Relaxed point defects in CdSnAs2 (I-42d)

Each is one defect in a periodic cell, named by the atoms that it adds and removes. Nearby atoms may have rearranged, and its site needn't be the most stable one. Unless it was free, the lattice is the bulk crystal's, which may come from another functional.

One As vacancy (As23Cd12Sn12, charge -3), relaxed in r2SCAN:
47
Lattice="3.0724 -9.2172 -6.012 3.0724 9.2172 -6.012 9.2172 -3.0724 6.012" pbc="T T T"
Cd 6.105 -2.973 -9.101
Cd 5.966 3.183 -8.86
As 4.666 -4.618 -7.613
As 7.719 -1.557 -7.545
As 4.595 1.4 -7.503
Cd 3.131 -3.119 -6.063
Cd 9.236 -3.128 -6.007
Sn 6.193 -0.106 -6.024
Cd 3.087 3.056 -6.003
Sn 5.838 -6.391 -5.948
Cd 3.59 -8.744 -5.565
As 13.874 -4.46 -4.683
As 7.574 -4.695 -4.64
As 7.683 1.54 -4.582
As 4.617 -1.551 -4.481
As 10.811 -1.55 -4.533
As 4.66 4.62 -4.535
Sn 5.605 -8.941 -3.283
Sn 12.279 -3.155 -3.07
Sn 6.192 -3.133 -3.078
Cd 9.085 -6.18 -3.026
Cd 9.221 -0.001 -3.038
Sn 6.149 3.04 -3.039
Cd 3.08 -0.019 -2.906
As 7.615 -7.927 -1.676
As 4.706 -4.651 -1.503
As 10.724 -4.639 -1.53
As 7.664 -1.58 -1.51
As 4.613 1.621 -1.476
As 10.785 1.569 -1.527
As 7.722 4.559 -1.549
As 10.959 -10.814 -1.396
As 1.498 -1.47 -1.301
Sn 9.26 -9.236 -0.095
Cd 6.358 -6.258 -0.085
Sn 3.143 -3.071 -0.007
Sn 9.24 -3.077 -0.016
Cd 6.038 -0.078 0.02
Sn 9.241 3.063 0.009
As 10.716 -7.646 1.492
As 7.712 -4.591 1.508
As 10.734 -1.545 1.522
As 7.662 1.515 1.473
As 4.41 -1.45 1.619
Cd 6.182 -2.966 3.046
Sn 9.189 0.032 3.008
Sn 9.291 -6.059 3.07

One As vacancy (As23Cd12Sn12, charge -1), relaxed in r2SCAN:
47
Lattice="3.0724 -9.2172 -6.012 3.0724 9.2172 -6.012 9.2172 -3.0724 6.012" pbc="T T T"
Cd 6.251 -3.022 -8.975
Cd 5.952 3.245 -8.779
As 4.692 -4.605 -7.558
As 7.804 -1.533 -7.46
As 4.635 1.421 -7.466
Cd 3.15 -3.065 -6.094
Cd 9.175 -3.231 -5.957
Sn 6.224 -0.098 -5.993
Sn 12.259 -0.01 -6.025
Cd 3.111 3.062 -5.979
Sn 5.757 -6.457 -5.916
As 7.485 -4.765 -4.605
As 13.837 -4.612 -4.501
As 10.766 -1.579 -4.525
As 4.634 -1.539 -4.484
As 7.689 1.538 -4.531
As 4.685 4.617 -4.503
Sn 5.797 -8.949 -3.131
Sn 6.187 -3.118 -3.062
Cd 9.149 -6.106 -3.041
Sn 12.292 -3.077 -3.026
Cd 9.226 -0.003 -3.012
Cd 3.185 0.097 -2.981
Sn 6.168 3.044 -2.996
As 10.778 -10.632 -1.559
As 7.702 -7.799 -1.591
As 4.691 -4.586 -1.463
As 10.749 -4.588 -1.526
As 1.648 -1.559 -1.516
As 7.673 -1.572 -1.509
As 10.815 1.556 -1.522
As 7.735 4.589 -1.527
As 4.615 1.653 -1.425
Cd 12.129 6.013 -0.241
Cd 6.283 -6.229 -0.032
Sn 9.244 -3.052 -0.014
Cd 6.085 -0.044 -0.007
Sn 9.249 3.062 -0.032
Sn 3.157 -3.054 0.056
As 10.765 -7.676 1.447
As 7.686 1.566 1.448
As 7.73 -4.583 1.511
As 10.729 -1.517 1.53
As 4.478 -1.414 1.606
Sn 9.272 -6.123 2.993
Cd 6.13 -2.998 2.973
Sn 9.255 0.13 2.97

One As vacancy (As23Cd12Sn12, charge -2, atomic moments summing to 0.6 μB), relaxed in r2SCAN:
47
Lattice="3.0724 -9.2172 -6.012 3.0724 9.2172 -6.012 9.2172 -3.0724 6.012" pbc="T T T"
Sn 8.78 0.132 -9.23
Cd 6.114 -2.95 -9.113
Cd 5.894 3.233 -8.824
As 4.659 -4.601 -7.645
As 7.717 -1.6 -7.485
As 4.591 1.409 -7.482
Cd 3.131 -3.109 -6.097
Sn 5.786 -6.398 -6.016
Cd 9.204 -3.201 -5.968
Sn 6.195 -0.095 -6.015
Cd 3.086 3.064 -5.98
Cd 3.651 -8.752 -5.644
As 13.905 -4.418 -4.68
As 7.503 -4.763 -4.624
As 7.672 1.54 -4.553
As 4.614 -1.556 -4.502
As 10.766 -1.57 -4.515
As 4.664 4.632 -4.519
Sn 6.174 -3.133 -3.083
Sn 12.289 -3.133 -3.063
Cd 9.11 -6.172 -3.045
Cd 3.103 0.003 -2.959
Cd 9.211 0.004 -3.017
Sn 6.145 3.051 -3.021
As 7.62 -7.883 -1.659
As 4.681 -4.637 -1.51
As 10.725 -4.626 -1.544
As 7.657 -1.587 -1.517
As 4.602 1.614 -1.481
As 10.799 1.569 -1.525
As 7.726 4.562 -1.531
As 10.936 -10.765 -1.38
As 1.563 -1.487 -1.351
Sn 9.2 -9.257 -0.065
Cd 6.3 -6.251 -0.062
Sn 3.162 -3.076 0.014
Sn 9.238 -3.073 -0.023
Cd 6.062 -0.054 0.001
Sn 9.279 3.089 -0.001
As 7.682 1.548 1.446
As 10.702 -7.644 1.451
As 7.714 -4.592 1.504
As 10.715 -1.535 1.525
As 4.497 -1.487 1.62
Sn 9.175 0.054 2.993
Sn 9.28 -6.061 3.057
Cd 6.214 -2.999 3.074

One Cd vacancy (As24Cd11Sn12, charge -2), relaxed in r2SCAN:
47
Lattice="3.0724 -9.2172 -6.012 3.0724 9.2172 -6.012 9.2172 -3.0724 6.012" pbc="T T T"
Cd 6.059 -2.946 -9.157
As 4.635 -4.6 -7.579
As 4.614 1.509 -7.551
As 7.663 -1.506 -7.545
Sn 6.082 -6.16 -6.015
Cd 3.087 -3.103 -6.004
Cd 9.229 -3.073 -6.044
Sn 6.119 -0.008 -6.025
Cd 3.084 3.061 -6.003
As 4.526 -7.894 -4.785
As 13.909 -4.399 -4.753
As 7.635 -4.613 -4.537
As 4.598 -1.516 -4.462
As 10.779 -1.535 -4.51
As 7.639 1.535 -4.515
As 4.645 4.626 -4.501
Cd 3.162 -6.279 -3.163
Sn 6.092 -9.173 -3.085
Sn 12.332 -3.122 -3.076
Cd 9.207 -6.148 -3.01
Sn 6.137 -3.089 -3.015
Cd 9.211 -0.004 -3.004
Sn 6.141 3.076 -3.002
Cd 2.943 -0.084 -2.859
As 7.66 -7.723 -1.516
As 4.589 -4.629 -1.548
As 10.768 -4.584 -1.512
As 7.669 -1.576 -1.486
As 4.588 1.572 -1.5
As 10.757 1.56 -1.506
As 7.722 4.558 -1.503
As 10.97 -10.802 -1.255
As 1.351 -1.483 -1.236
Sn 9.238 -9.248 -0.046
Cd 6.167 -6.122 0.016
Sn 3.075 -3.06 -0.031
Sn 9.234 -3.081 0.011
Cd 6.109 -0.003 0.032
Sn 9.279 3.09 0.042
As 10.717 -7.698 1.514
As 10.729 -1.541 1.538
As 7.724 1.536 1.506
As 7.729 -4.601 1.554
As 4.603 -1.58 1.567
Sn 9.291 -6.119 3.07
Sn 9.169 -0.03 3.057
Cd 6.285 -2.98 3.154

One Sn vacancy (As24Cd12Sn11, charge -4), loosely relaxed in r2SCAN:
47
Lattice="3.0724 -9.2172 -6.012 3.0724 9.2172 -6.012 9.2172 -3.0724 6.012" pbc="T T T"
Cd 6.172 -0.011 -11.941
Sn 9.172 -0.133 -8.941
Cd 6.321 -2.931 -8.823
Cd 5.975 2.942 -8.811
As 4.618 -4.608 -7.486
As 7.487 -1.15 -7.255
As 4.77 1.206 -7.229
Cd 9.048 -2.966 -6.173
Cd 3.19 3.019 -6.155
Sn 6.14 -6.184 -6.007
Sn 12.279 0.008 -6.009
Sn 6.156 6.104 -6.009
Cd 3.169 -2.945 -5.853
Cd 9.118 2.903 -5.868
As 4.965 -1.353 -4.768
As 7.299 1.324 -4.797
As 10.737 -1.545 -4.553
As 7.634 -4.602 -4.519
As 4.6 4.641 -4.463
As 4.652 -7.67 -4.417
As 13.787 -4.595 -4.406
Cd 3.217 -0.162 -3.189
Cd 9.08 0.154 -3.226
Sn 6 -3.049 -3.103
Sn 6.239 3.006 -3.125
Cd 9.215 -6.117 -3.006
Sn 12.299 3.066 -3.001
Cd 9.213 6.124 -3.006
Sn 12.328 -2.908 -2.92
As 7.689 -1.594 -1.615
As 4.591 1.571 -1.577
As 10.779 -10.728 -1.493
As 7.678 -7.714 -1.521
As 4.625 -4.642 -1.475
As 10.784 -4.571 -1.505
As 1.576 -1.545 -1.516
As 10.706 1.552 -1.533
As 7.64 4.582 -1.483
Cd 6.174 0.003 -0.102
Sn 9.205 -3.063 -0.047
Sn 9.242 3.119 0.017
As 10.765 -7.699 1.531
As 7.706 -4.643 1.474
As 4.616 -1.526 1.461
As 10.754 -1.548 1.473
As 7.723 1.528 1.493
Sn 9.27 -0.004 3.001

One Sn vacancy (As24Cd12Sn11, charge -3, atomic moments summing to 0.6 μB), relaxed in r2SCAN:
47
Lattice="3.0724 -9.2172 -6.012 3.0724 9.2172 -6.012 9.2172 -3.0724 6.012" pbc="T T T"
Cd 6.176 -0.002 -11.97
Sn 9.166 -0.108 -8.964
Cd 6.259 -2.96 -8.874
Cd 6.033 2.966 -8.863
As 4.602 -4.603 -7.486
As 7.472 -1.207 -7.32
As 4.773 1.259 -7.301
Cd 9.071 -2.974 -6.086
Cd 3.164 3.03 -6.066
Sn 6.15 -6.174 -6.033
Sn 12.278 0.002 -6.015
Sn 6.155 6.109 -6.022
Cd 3.158 -2.963 -5.829
Cd 9.13 2.913 -5.845
As 4.949 -1.38 -4.757
As 7.321 1.369 -4.753
As 4.657 -7.663 -4.452
As 7.62 -4.598 -4.509
As 13.788 -4.605 -4.455
As 10.742 -1.521 -4.519
As 4.629 4.632 -4.462
Cd 3.226 -0.17 -3.187
Cd 9.068 0.156 -3.199
Sn 5.996 -3.048 -3.081
Sn 6.251 3.025 -3.087
Cd 9.216 -6.129 -3.002
Sn 12.299 3.065 -2.984
Sn 12.337 -2.969 -2.944
As 7.687 -1.592 -1.607
As 4.598 1.571 -1.584
As 10.776 -10.725 -1.505
As 7.665 -7.71 -1.512
As 4.634 -4.645 -1.463
As 10.787 -4.587 -1.502
As 1.577 -1.539 -1.517
As 10.721 1.532 -1.525
As 7.647 4.62 -1.474
Sn 9.206 -3.067 -0.052
Cd 6.164 0 -0.101
Sn 9.231 3.104 0.001
As 10.743 -7.7 1.53
As 7.719 -4.638 1.482
As 10.75 -1.567 1.485
As 4.606 -1.527 1.464
As 7.716 1.529 1.488
Cd 6.148 -3.085 2.995
Sn 9.265 0.002 2.997

One interstitial As atom (As25Cd12Sn12, charge +1), relaxed in r2SCAN:
49
Lattice="3.0724 -9.2172 -6.012 3.0724 9.2172 -6.012 9.2172 -3.0724 6.012" pbc="T T T"
Cd 7.158 -3 -8.976
Cd 6.149 3.034 -9.035
As 4.57 1.582 -7.457
As 4.107 -4.725 -7.428
As 7.973 -1.267 -7.37
Sn 6.079 -6.082 -6.153
Cd 9.328 -3.112 -5.992
Sn 12.281 -0.05 -6.013
Sn 6.117 0.03 -6.044
Cd 3.132 9.019 -5.897
As 4.948 4.511 -4.727
As 4.644 -7.67 -4.579
As 7.651 -4.611 -4.641
As 7.746 1.441 -4.561
As 4.639 -1.521 -4.543
As 10.784 -1.544 -4.466
As 13.602 -4.706 -4.4
Sn 6.269 -9.108 -3.105
Cd 9.208 -6.098 -3.08
Sn 6.199 -3.076 -3.122
Cd 2.999 -0.039 -3.056
Sn 6.235 2.964 -3.12
Cd 9.147 6.084 -3.062
Cd 9.235 -0.032 -2.957
Sn 12.252 3.039 -3.01
Sn 12.232 -3.016 -2.889
As 4.513 1.621 -1.659
As 4.738 -4.636 -1.648
As 7.612 4.534 -1.592
As 7.788 -7.684 -1.529
As 10.631 -4.521 -1.507
As 1.559 -1.638 -1.519
As 7.605 -1.537 -1.534
As 10.719 1.579 -1.477
As 10.637 -10.985 -1.362
Sn 3.276 -3.095 -0.173
Cd 6.023 0.078 -0.136
Cd 6.184 -6.186 -0.042
Sn 9.106 -3.037 -0.008
Sn 9.063 3.025 -0.046
Cd 12.076 -5.975 0.124
Cd 12.196 0.072 0.11
As 4.633 -1.52 1.431
As 10.691 -7.723 1.529
As 7.681 -4.637 1.498
As 10.627 -1.551 1.519
As 7.573 1.472 1.476
As 11.01 2.212 2.423
Sn 8.919 -0.227 3.015

One interstitial As atom (As25Cd12Sn12, charge +3), loosely relaxed in r2SCAN:
49
Lattice="3.0724 -9.2172 -6.012 3.0724 9.2172 -6.012 9.2172 -3.0724 6.012" pbc="T T T"
Cd 6.354 -2.821 -8.795
As 4.839 1.32 -7.685
As 4.567 -4.624 -7.615
As 7.903 -1.409 -7.378
Cd 3.269 2.657 -6.227
Sn 6.097 -6.129 -6.047
Sn 12.233 -0.003 -5.993
Cd 9.204 3.107 -5.99
Cd 3.084 9.204 -6.007
Sn 6.236 -0.028 -5.928
Cd 9.268 -3.113 -5.837
As 13.767 -4.733 -4.587
As 4.633 4.541 -4.627
As 4.593 -7.648 -4.53
As 7.569 -4.61 -4.503
As 4.626 -1.532 -4.53
As 10.83 -1.548 -4.401
As 7.692 1.578 -4.428
Cd 3.107 -6.043 -3.061
Cd 3.107 0.056 -3.086
Sn 6.172 -9.118 -3.044
Cd 9.144 -6.113 -3.003
Sn 12.294 -3.185 -2.98
Sn 6.089 -3.074 -3
Cd 9.247 -0.023 -2.891
Sn 6.088 2.984 -2.919
As 1.513 -1.465 -1.602
As 7.574 4.662 -1.565
As 7.667 -7.67 -1.469
As 4.568 -4.568 -1.458
As 10.706 -4.602 -1.491
As 7.628 -1.572 -1.504
As 4.549 1.526 -1.454
As 10.656 -10.79 -1.438
As 10.827 1.605 -1.373
Sn 3.029 -2.943 -0.119
Sn 9.012 3.087 -0.096
Cd 12.269 -6.114 -0.007
Sn 9.179 -3.062 -0.036
Cd 6.098 -0.064 0.014
As 11.318 1.578 1.424
As 10.711 -7.681 1.47
As 7.702 -4.59 1.513
As 4.507 -1.549 1.516
As 10.66 -1.475 1.509
As 7.596 1.54 1.502
Sn 9.244 -6.119 2.969
Cd 6.118 -3.066 2.955
Sn 9.042 -0.033 3.046

One interstitial As atom (As25Cd12Sn12, charge -1), relaxed in r2SCAN:
49
Lattice="3.0724 -9.2172 -6.012 3.0724 9.2172 -6.012 9.2172 -3.0724 6.012" pbc="T T T"
Cd 6.319 -2.842 -9.249
Sn 9.588 -0.223 -8.801
Cd 6.122 3.054 -8.769
As 4.631 -4.3 -7.745
As 7.741 -1.519 -7.426
As 4.577 1.488 -7.37
Sn 5.877 -5.802 -6.024
Cd 3.104 -2.971 -6.003
Cd 9.09 3.102 -6.008
Cd 9.274 -3.093 -5.94
Sn 6.223 0.027 -5.935
Cd 3.105 3.224 -5.94
As 5.471 -9.037 -5.073
As 3.926 -7.181 -4.992
As 13.849 -4.438 -4.64
As 7.602 -4.567 -4.457
As 10.837 -1.489 -4.496
As 4.638 -1.44 -4.427
As 7.603 1.633 -4.413
As 4.754 4.62 -4.446
Cd 9.215 0.052 -3.062
Cd 9.199 -6.124 -2.994
Sn 6.142 -3.011 -2.964
Sn 12.344 -3.032 -3.01
Cd 9.301 5.566 -3.03
Cd 2.984 -0.001 -2.883
Sn 5.854 2.824 -2.755
As 10.378 -10.511 -1.972
As 4.582 -4.48 -1.469
As 10.762 -4.517 -1.526
As 1.399 -1.596 -1.466
As 7.697 -1.484 -1.489
As 10.77 1.571 -1.542
As 7.587 4.45 -1.462
As 7.709 -7.62 -1.383
As 4.07 1.233 -0.763
Sn 9.284 -9.165 0.012
Sn 9.277 -2.971 -0.013
Sn 9.274 3.118 -0.022
Sn 3.088 -2.968 0.096
Cd 6.237 -0.054 0.207
As 7.879 -4.738 1.349
As 10.87 -7.711 1.52
As 10.776 -1.457 1.545
As 7.773 1.642 1.502
As 4.898 -1.81 1.689
Sn 9.297 -6.222 2.935
Sn 9.259 0.119 2.991
Cd 8.765 -2.899 5.5

One interstitial As atom (As25Cd12Sn12, charge -3), loosely relaxed in r2SCAN:
49
Lattice="3.0724 -9.2172 -6.012 3.0724 9.2172 -6.012 9.2172 -3.0724 6.012" pbc="T T T"
Cd 6.157 -3.129 -9.118
As 4.635 -4.676 -7.566
As 7.596 -1.446 -7.605
As 4.608 1.599 -7.519
Cd 9.148 -3.021 -6.162
Sn 6.15 5.973 -6.073
Sn 6.155 -6.127 -6.013
Sn 6.129 0.059 -6.03
Cd 3.178 8.898 -5.868
Sn 11.283 -5.75 -5.411
As 7.562 -4.472 -4.557
As 4.751 -1.631 -4.586
As 10.816 -1.581 -4.56
As 4.57 4.494 -4.616
As 4.734 -7.798 -4.54
As 13.669 -4.771 -4.541
As 7.704 1.517 -4.502
As 10.101 -8.348 -3.625
Cd 9.291 -5.874 -3.197
Cd 3.187 -6.208 -3.052
Sn 6.18 3.119 -3.074
Sn 6.244 -9.283 -3.006
Sn 12.413 -3.06 -3.04
Cd 3.299 -0.161 -3.017
Cd 9.591 0.184 -3.021
Sn 6.395 -2.832 -2.855
As 7.658 4.718 -1.695
As 4.719 -4.569 -1.609
As 1.668 -1.639 -1.566
As 7.782 -7.729 -1.539
As 10.749 -4.433 -1.53
As 4.638 1.63 -1.533
As 10.751 1.992 -1.515
As 10.911 -10.996 -1.321
As 8.002 -0.936 -1.1
Cd 12.309 -6.088 -0.154
Cd 12.08 0.124 -0.224
Sn 9.312 -9.315 -0.057
Cd 6.16 -6.163 -0.044
Sn 9.354 -2.904 0.076
Cd 5.826 0.043 0.126
As 8.927 0.897 0.573
As 10.906 -7.758 1.357
As 7.893 -4.643 1.377
As 4.547 -1.749 1.504
As 11.015 -1.614 1.596
Sn 9.396 -6.244 2.876
Cd 6.38 -3.136 2.93
Sn 9.317 -0.246 3.115

One interstitial As atom (As25Cd12Sn12, charge +2, atomic moments summing to 0.6 μB), relaxed in r2SCAN:
49
Lattice="3.0724 -9.2172 -6.012 3.0724 9.2172 -6.012 9.2172 -3.0724 6.012" pbc="T T T"
Cd 7.22 -2.928 -8.992
As 4.249 -4.693 -7.499
As 4.593 1.555 -7.494
As 7.966 -1.234 -7.326
Sn 6.12 -6.116 -6.132
Sn 6.092 0.042 -6.002
Sn 12.27 -0.029 -6.011
Cd 9.288 -3.107 -5.929
Cd 3.142 9.076 -5.943
As 4.848 4.448 -4.701
As 4.629 -7.647 -4.569
As 7.61 -4.609 -4.59
As 10.809 -1.556 -4.462
As 4.617 -1.537 -4.541
As 7.715 1.481 -4.54
As 13.655 -4.711 -4.444
Sn 6.261 -9.076 -3.088
Cd 9.211 -6.102 -3.086
Sn 6.143 -3.076 -3.074
Cd 3.014 -0.032 -3.06
Cd 3.068 -6.152 -3.027
Cd 9.225 -0.04 -2.985
Sn 6.222 2.966 -3.037
Sn 12.264 3.053 -3.043
Cd 9.161 6.099 -3.042
Sn 12.246 -3.052 -2.894
As 4.669 -4.626 -1.579
As 4.539 1.565 -1.607
As 7.777 -7.657 -1.516
As 10.639 -4.544 -1.513
As 1.54 -1.615 -1.535
As 7.616 -1.55 -1.541
As 10.731 1.572 -1.523
As 7.606 4.574 -1.545
As 10.648 -10.925 -1.376
Sn 3.189 -3.065 -0.125
Cd 6.051 0.01 -0.091
Sn 9.079 3.008 -0.082
Cd 6.166 -6.17 -0.03
Sn 9.103 -3.061 -0.018
Cd 12.155 -0.03 0.011
Cd 12.115 -6.01 0.07
As 10.705 -7.713 1.502
As 7.667 -4.63 1.5
As 10.625 -1.577 1.511
As 4.591 -1.532 1.475
As 7.594 1.48 1.473
As 11.072 2.15 2.267
Sn 8.959 -0.206 3

One interstitial As atom (As25Cd12Sn12, charge -2, atomic moments summing to 0.6 μB), loosely relaxed in r2SCAN:
49
Lattice="3.0724 -9.2172 -6.012 3.0724 9.2172 -6.012 9.2172 -3.0724 6.012" pbc="T T T"
Cd 6.208 -3.062 -9.089
As 4.694 -4.652 -7.589
As 7.673 -1.418 -7.589
As 4.676 1.622 -7.497
Cd 3.152 -3.032 -6.169
Cd 9.24 -2.936 -6.128
Sn 6.152 -6.172 -6.046
Sn 6.194 0.078 -6.021
Cd 9.236 3.063 -5.963
Sn 6.153 6.013 -6.026
Cd 3.103 9 -6.016
Sn 11.454 -5.816 -5.279
As 4.71 -7.795 -4.571
As 7.594 -4.474 -4.637
As 4.713 -1.552 -4.574
As 4.595 4.515 -4.556
As 13.73 -4.655 -4.476
As 10.848 -1.499 -4.536
As 7.707 1.527 -4.436
As 9.976 -8.181 -3.641
Cd 3.193 -6.197 -3.094
Cd 9.189 -5.768 -3.063
Sn 6.273 -9.236 -3.038
Sn 6.211 -3.026 -3.002
Sn 12.416 -2.972 -3.007
Cd 3.219 -0.136 -2.971
Sn 6.163 3.1 -3.007
Cd 9.489 0.134 -2.909
As 10.912 -10.853 -1.485
As 7.74 -7.677 -1.497
As 4.681 -4.621 -1.547
As 10.816 -4.437 -1.512
As 1.629 -1.672 -1.548
As 7.752 -1.472 -1.51
As 4.66 1.567 -1.501
As 10.794 1.895 -1.47
As 7.665 4.634 -1.529
Cd 12.149 0.07 -0.16
Sn 9.33 -9.268 -0.091
Sn 9.292 -2.996 0.036
Cd 6.052 -0.018 0.051
As 8.869 0.901 0.479
As 10.927 -7.735 1.331
As 7.873 -4.67 1.46
As 4.607 -1.713 1.504
As 10.949 -1.662 1.546
Sn 9.385 -6.305 2.892
Sn 9.343 -0.058 2.935
Cd 6.317 -3.182 3.007

One interstitial Cd atom (As24Cd13Sn12, charge +2), loosely relaxed in r2SCAN:
49
Lattice="3.0724 -9.2172 -6.012 3.0724 9.2172 -6.012 9.2172 -3.0724 6.012" pbc="T T T"
Cd 6.162 -3.019 -8.987
Cd 6.177 3.062 -8.971
As 4.687 -4.626 -7.485
As 7.679 -1.452 -7.502
As 4.596 1.555 -7.476
Cd 3.117 -9.175 -5.968
Sn 6.18 -6.159 -5.996
Cd 3.106 -3.107 -6.013
Cd 9.205 -2.984 -6.001
Sn 6.149 0.042 -6.014
Sn 12.288 0.011 -5.988
Cd 3.154 3.155 -5.957
As 4.671 -7.655 -4.479
As 7.69 -4.592 -4.545
As 4.647 -1.528 -4.549
As 10.778 -1.5 -4.475
As 7.64 1.578 -4.503
As 4.666 4.69 -4.464
As 13.844 -4.512 -4.433
Sn 6.096 -3.129 -3.096
Cd 9.207 0.052 -3.064
Sn 6.16 -9.212 -3.008
Cd 9.146 -6.101 -2.965
Sn 12.288 -3.011 -2.975
Sn 6.173 3.128 -3.005
Cd 3.219 -0.049 -2.93
As 7.701 -7.725 -1.5
As 4.636 -4.577 -1.481
As 10.814 -4.629 -1.525
As 7.656 -1.67 -1.504
As 1.554 -1.519 -1.486
As 4.661 1.608 -1.502
As 10.793 1.73 -1.493
As 7.658 4.669 -1.488
As 10.737 -10.744 -1.437
Cd 9.289 -0.007 -0.077
Cd 6.169 -6.176 -0.011
Sn 9.199 -3.249 -0.006
Sn 3.102 -3.047 -0.014
Cd 6.09 -0.014 0.017
Sn 9.255 3.285 0.024
As 10.787 -7.717 1.501
As 4.593 -1.543 1.532
As 7.791 1.576 1.532
As 7.681 -4.665 1.551
As 10.694 -1.598 1.562
Sn 9.352 -6.107 2.935
Cd 6.171 -3.054 3.02
Sn 9.235 -0.008 3.174

One interstitial Sn atom (As24Cd12Sn13, charge +4), loosely relaxed in r2SCAN:
49
Lattice="3.0724 -9.2172 -6.012 3.0724 9.2172 -6.012 9.2172 -3.0724 6.012" pbc="T T T"
Cd 6.269 -3.135 -8.799
As 4.567 -4.612 -7.509
As 7.697 -1.433 -7.482
As 4.698 1.503 -7.496
Sn 6.108 -6.08 -5.984
Cd 9.214 3.017 -6.008
Cd 9.135 -3.041 -5.948
Sn 6.138 -0.023 -5.927
Cd 3.121 2.806 -5.897
Sn 3.03 6.019 -5.84
As 13.705 -4.514 -4.681
As 4.641 -7.643 -4.494
As 7.64 -4.597 -4.485
As 4.605 -1.57 -4.461
As 10.897 -1.647 -4.538
As 4.795 4.554 -4.5
As 7.708 1.491 -4.449
Cd 9.207 -0.257 -3.093
Cd 3.141 0.107 -3.083
Sn 6.14 -9.18 -3.013
Cd 3.061 -6.125 -3.032
Cd 9.157 -6.128 -2.979
Sn 6.159 -3.076 -2.995
Cd 9.212 6.128 -3.017
Sn 12.269 -3.055 -2.835
Sn 6.177 2.849 -2.85
As 10.714 -10.686 -1.587
As 4.674 -4.662 -1.551
As 7.519 4.679 -1.58
As 7.669 -7.721 -1.49
As 10.721 -4.614 -1.47
As 7.649 -1.565 -1.467
As 10.67 1.638 -1.511
As 1.472 -1.729 -1.442
As 4.527 1.515 -1.379
Cd 12.316 -12.061 -0.079
Sn 8.936 3.158 -0.052
Sn 9.214 -9.235 -0.044
Cd 12.276 -6.121 0.021
Sn 3.325 -3.12 -0.009
Sn 9.185 -3.086 -0.025
Cd 6.16 -0.013 0.047
As 10.741 -7.733 1.442
As 7.642 -4.586 1.453
As 7.635 1.57 1.533
As 10.621 -1.572 1.566
As 4.603 -1.504 1.556
Sn 9.168 -6.183 2.777
Sn 9.18 0.067 2.989

Cd in place of one As atom (As23Cd13Sn12, charge -3), loosely relaxed in r2SCAN:
48
Lattice="3.0724 -9.2172 -6.012 3.0724 9.2172 -6.012 9.2172 -3.0724 6.012" pbc="T T T"
Cd 6.28 -3.045 -9.072
Sn 9.292 -0.184 -9.046
As 4.659 -4.523 -7.595
As 4.646 1.484 -7.522
As 7.742 -1.601 -7.417
Sn 6.136 -6.101 -6.071
Sn 6.159 -0.04 -6.002
Cd 3.065 -3.148 -5.945
Cd 9.302 -3.096 -5.91
Cd 14.712 -2.735 -5.813
Cd 4.821 -8.14 -4.905
As 7.752 1.525 -4.59
As 4.71 4.618 -4.588
As 13.709 -4.692 -4.461
As 7.682 -4.617 -4.51
As 10.87 -1.527 -4.495
As 4.613 -1.523 -4.445
Cd 3.086 -6.546 -3.476
Sn 6.263 3.087 -3.098
Cd 9.191 -6.197 -2.985
Sn 6.131 -3.135 -3.013
Cd 9.278 0.012 -2.998
Sn 12.266 -3.122 -2.936
Cd 3.107 0.043 -2.822
As 10.6 -10.652 -1.748
As 4.396 -4.635 -1.712
As 10.825 1.628 -1.552
As 7.604 -7.758 -1.545
As 7.669 -1.575 -1.527
As 4.743 1.707 -1.534
As 7.743 4.581 -1.499
As 10.72 -4.616 -1.448
As 1.528 -0.992 -0.947
Cd 6.056 -6.058 -0.193
Sn 9.225 -9.144 -0.072
Sn 9.19 -3.072 0.019
Sn 3.095 -2.941 -0.041
Cd 6.074 -0.058 0.004
Cd 12.288 0 -0.034
Sn 9.2 2.985 -0.022
As 7.851 -4.824 1.394
As 10.695 -7.758 1.52
As 10.766 -1.559 1.516
As 7.68 1.485 1.492
As 4.754 -1.754 1.573
Cd 6.325 -3.374 2.886
Sn 9.276 0.034 2.987
Sn 9.539 -5.974 3.163

Cd in place of one Sn atom (As24Cd13Sn11, charge -2), relaxed in r2SCAN:
48
Lattice="3.0724 -9.2172 -6.012 3.0724 9.2172 -6.012 9.2172 -3.0724 6.012" pbc="T T T"
Cd 6.128 0.001 -11.963
Cd 6.225 -3.068 -9.011
Sn 9.212 -0.071 -9.027
Cd 6.07 3.059 -9.005
As 4.614 -4.622 -7.517
As 7.681 -1.488 -7.53
As 4.592 1.492 -7.52
Cd 9.163 -3.055 -6.069
Cd 3.11 3.046 -6.052
Sn 6.148 -6.154 -6.022
Cd 3.095 -3.041 -5.97
Cd 6.136 -0.005 -6.025
Sn 12.253 -0.001 -6.024
Sn 6.159 6.11 -6.015
Cd 9.206 3.025 -5.93
As 4.65 -7.672 -4.484
As 7.635 -4.6 -4.508
As 13.777 -4.607 -4.454
As 4.647 -1.541 -4.499
As 10.728 -1.535 -4.536
As 7.64 1.511 -4.497
As 4.661 4.572 -4.509
Cd 9.208 -6.131 -3.002
Sn 6.069 -3.088 -3.019
Sn 12.276 -2.996 -3.004
Cd 3.078 -0.073 -3.009
Cd 9.219 0.056 -3.014
Sn 6.219 3.053 -3.023
Sn 12.293 3.069 -2.998
Cd 9.215 6.144 -3.007
As 10.755 -10.72 -1.493
As 7.66 -7.714 -1.524
As 4.612 -4.642 -1.482
As 10.766 -4.569 -1.511
As 1.518 -1.571 -1.456
As 7.692 -1.595 -1.544
As 4.607 1.575 -1.534
As 10.763 1.576 -1.467
As 7.685 4.594 -1.474
Cd 6.173 0.006 -0.058
Sn 9.227 -3.066 -0.013
Sn 9.23 3.097 0.008
As 10.701 -7.67 1.472
As 7.727 -4.602 1.505
As 4.618 -1.535 1.456
As 10.741 -1.539 1.511
As 7.71 1.541 1.498
Sn 9.229 0.003 3.001
